Relaxed structures: P4/nmm SnO(001) on C2/m AlNbO4(20-1)

4 cells of SnO(001) on 2 of AlNbO4(20-1), with [100] along [010]; the film is strained by −1.1% and −2.8% in the plane and +1.6% along its normal. The learned potential PET-MAD placed the film on the substrate, for up to three pairs of terminations. DFT then relaxed up to 6 Å on each side of the interface, with the rest of the substrate held and the rest of the film rigid, and the same atoms of each slab alone.

The interface (16 Al, 16 Nb, 104 O and 40 Sn atoms), relaxed in r2SCAN+rVV10:
176
Lattice="3.7549 0 0 0 14.7673 0 0 0 60.48" pbc="T T F"
O 0.001 5.112 7.471
O 1.878 12.496 7.471
Nb 1.879 5.038 8.191
Nb 0.002 12.422 8.191
O 1.877 3.496 9.087
O 0 10.88 9.087
O 1.874 6.371 9.352
O 3.752 13.755 9.352
O 0 1.669 10.02
O 1.877 9.052 10.02
Al 1.877 2.072 10.24
Al 0 9.456 10.24
Al 0.001 0.053 10.92
Al 1.879 7.437 10.92
O 1.878 0.377 11.119
O 0 7.761 11.119
O 1.877 2.94 11.828
O 0 10.323 11.828
O 1.877 5.833 11.873
O 3.754 13.217 11.873
O 0 0.974 12.711
O 1.877 8.357 12.711
Nb 1.878 4.42 12.969
Nb 0 11.804 12.969
Nb 1.877 1.071 13.26
Nb 3.754 8.455 13.26
O 0 4.503 13.53
O 1.877 11.887 13.53
O 1.877 2.557 14.386
O 0 7.04 14.357
O 0 9.941 14.386
O 1.877 14.423 14.357
O 1.877 5.062 15.059
O 0 12.446 15.059
Al 0 5.431 15.236
Al 1.877 12.815 15.236
Al 1.877 3.363 16.043
Al 0 10.747 16.043
O 0 3.732 16.22
O 1.877 11.116 16.22
O 1.877 1.754 16.922
O 0 6.237 16.893
O 0 9.138 16.922
O 1.877 13.621 16.893
O 1.877 4.29 17.75
O 0 11.674 17.75
Nb 1.877 0.342 18.026
Nb 0 7.725 18.026
Nb 0 4.408 18.303
Nb 1.877 11.792 18.303
O 0 0.459 18.578
O 1.877 7.843 18.578
O 0 2.995 19.407
O 0 5.896 19.436
O 1.877 10.379 19.407
O 1.877 13.28 19.436
O 1.877 1.018 20.109
O 0 8.401 20.109
Al 0 1.387 20.285
Al 1.877 8.77 20.285
Al 0 6.702 21.093
Al 1.877 14.086 21.093
O 1.877 7.071 21.269
O 0 14.455 21.269
O 0 2.193 21.942
O 1.877 9.576 21.942
O 0 5.094 21.971
O 1.877 12.477 21.971
O 1.88 0.242 22.799
O 3.752 7.625 22.799
Nb 3.754 3.682 23.075
Nb 1.878 11.066 23.075
Nb 0.002 0.344 23.35
Nb 1.875 7.727 23.35
O 1.875 3.793 23.621
O 0.002 11.177 23.621
O 1.86 6.316 24.45
O 0.018 13.7 24.45
O 3.747 1.827 24.494
O 1.885 9.21 24.494
O 3.748 4.384 25.191
O 1.883 11.768 25.191
Al 1.877 4.714 25.406
Al 3.754 12.098 25.406
Al 3.728 2.688 26.085
Al 1.904 10.072 26.085
O 1.845 3.099 26.311
O 0.031 10.483 26.312
O 2.064 5.763 26.972
O 3.566 13.146 26.972
O 3.604 1.254 27.213
O 2.026 8.638 27.213
Nb 2.131 7.106 28.126
Nb 3.499 14.489 28.126
O 0.305 7.055 28.833
O 1.569 14.438 28.833
Sn 2.853 1.575 30.924
Sn 2.762 5.241 30.917
Sn 2.773 8.959 30.924
Sn 2.863 12.624 30.918
O 0.977 1.567 32.084
O 2.809 3.411 32.131
O 0.887 5.248 32.07
O 2.778 7.096 32.099
O 0.894 8.95 32.084
O 2.816 10.793 32.131
O 0.983 12.631 32.071
O 2.847 14.48 32.099
Sn 0.931 3.411 33.279
Sn 0.896 7.097 33.256
Sn 0.939 10.794 33.28
Sn 0.975 14.48 33.256
Sn 2.812 1.563 35.815
Sn 2.812 5.255 35.815
Sn 2.812 8.947 35.815
Sn 2.812 12.639 35.815
O 0.935 1.563 36.974
O 2.812 3.41 37.006
O 0.935 5.255 36.974
O 2.812 7.101 37.006
O 0.935 8.947 36.974
O 2.812 10.793 37.006
O 0.935 12.639 36.974
O 2.812 14.485 37.006
Sn 0.935 3.409 38.167
Sn 0.935 7.101 38.167
Sn 0.935 10.793 38.167
Sn 0.935 14.485 38.167
Sn 2.812 1.563 40.662
Sn 2.812 5.255 40.662
Sn 2.812 8.947 40.662
Sn 2.812 12.639 40.662
O 0.935 1.563 41.821
O 0.935 5.255 41.821
O 0.935 8.947 41.821
O 0.935 12.639 41.821
O 2.812 3.41 41.852
O 2.812 7.101 41.852
O 2.812 10.793 41.852
O 2.812 14.485 41.852
Sn 0.935 3.409 43.013
Sn 0.935 7.101 43.013
Sn 0.935 10.793 43.013
Sn 0.935 14.485 43.013
Sn 2.812 1.563 45.508
Sn 2.812 5.255 45.508
Sn 2.812 8.947 45.508
Sn 2.812 12.639 45.508
O 0.935 1.563 46.667
O 2.812 3.41 46.699
O 0.935 5.255 46.667
O 2.812 7.101 46.699
O 0.935 8.947 46.667
O 2.812 10.793 46.699
O 0.935 12.639 46.667
O 2.812 14.485 46.699
Sn 0.935 3.409 47.86
Sn 0.935 7.101 47.86
Sn 0.935 10.793 47.86
Sn 0.935 14.485 47.86
Sn 2.807 1.567 50.459
Sn 2.807 5.259 50.459
Sn 2.807 8.95 50.459
Sn 2.807 12.642 50.459
O 0.929 1.568 51.615
O 0.929 5.26 51.615
O 0.929 8.951 51.615
O 0.929 12.643 51.615
O 2.806 3.413 51.652
O 2.806 7.105 51.652
O 2.806 10.797 51.652
O 2.806 14.489 51.652
Sn 0.929 3.413 52.821
Sn 0.929 7.104 52.821
Sn 0.929 10.796 52.821
Sn 0.929 14.488 52.821

The strained slab of P4/nmm SnO(001) alone (40 O and 40 Sn atoms), relaxed in r2SCAN+rVV10:
80
Lattice="3.7549 0 0 0 14.7673 0 0 0 35.84" pbc="T T F"
Sn 2.813 1.572 6.971
Sn 2.812 5.264 6.972
Sn 2.813 8.956 6.971
Sn 2.812 12.648 6.971
O 0.935 1.572 8.135
O 0.934 5.264 8.135
O 0.936 8.956 8.135
O 0.934 12.647 8.135
O 2.813 3.418 8.169
O 2.813 7.11 8.169
O 2.812 10.801 8.17
O 2.813 14.494 8.169
Sn 0.935 3.418 9.329
Sn 0.935 7.11 9.329
Sn 0.935 10.802 9.329
Sn 0.935 14.493 9.329
Sn 2.816 1.57 11.9
Sn 2.816 5.262 11.9
Sn 2.816 8.954 11.9
Sn 2.816 12.645 11.9
O 0.939 1.57 13.059
O 2.816 3.416 13.09
O 0.939 5.262 13.059
O 2.816 7.108 13.09
O 0.939 8.954 13.059
O 2.816 10.8 13.09
O 0.939 12.645 13.059
O 2.816 14.492 13.09
Sn 0.939 3.416 14.251
Sn 0.939 7.107 14.251
Sn 0.939 10.799 14.251
Sn 0.939 14.491 14.251
Sn 2.816 1.57 16.746
Sn 2.816 5.262 16.746
Sn 2.816 8.954 16.746
Sn 2.816 12.645 16.746
O 0.939 1.57 17.906
O 2.816 3.416 17.937
O 0.939 5.262 17.906
O 2.816 7.108 17.937
O 0.939 8.954 17.906
O 2.816 10.8 17.937
O 0.939 12.645 17.906
O 2.816 14.492 17.937
Sn 0.939 3.416 19.098
Sn 0.939 7.107 19.098
Sn 0.939 10.799 19.098
Sn 0.939 14.491 19.098
Sn 2.816 1.57 21.593
Sn 2.816 5.262 21.593
Sn 2.816 8.954 21.593
Sn 2.816 12.645 21.593
O 0.939 1.57 22.752
O 2.816 3.416 22.783
O 0.939 5.262 22.752
O 2.816 7.108 22.783
O 0.939 8.954 22.752
O 2.816 10.8 22.783
O 0.939 12.645 22.752
O 2.816 14.492 22.783
Sn 0.939 3.416 23.944
Sn 0.939 7.107 23.944
Sn 0.939 10.799 23.944
Sn 0.939 14.491 23.944
Sn 2.811 1.573 26.544
Sn 2.811 5.265 26.544
Sn 2.811 8.957 26.544
Sn 2.811 12.649 26.544
O 0.932 1.574 27.699
O 2.809 3.42 27.736
O 0.932 5.266 27.699
O 2.809 7.112 27.736
O 0.932 8.958 27.699
O 2.809 10.803 27.736
O 0.932 12.65 27.699
O 2.809 14.495 27.736
Sn 0.933 3.419 28.906
Sn 0.933 7.111 28.906
Sn 0.933 10.803 28.906
Sn 0.933 14.495 28.906
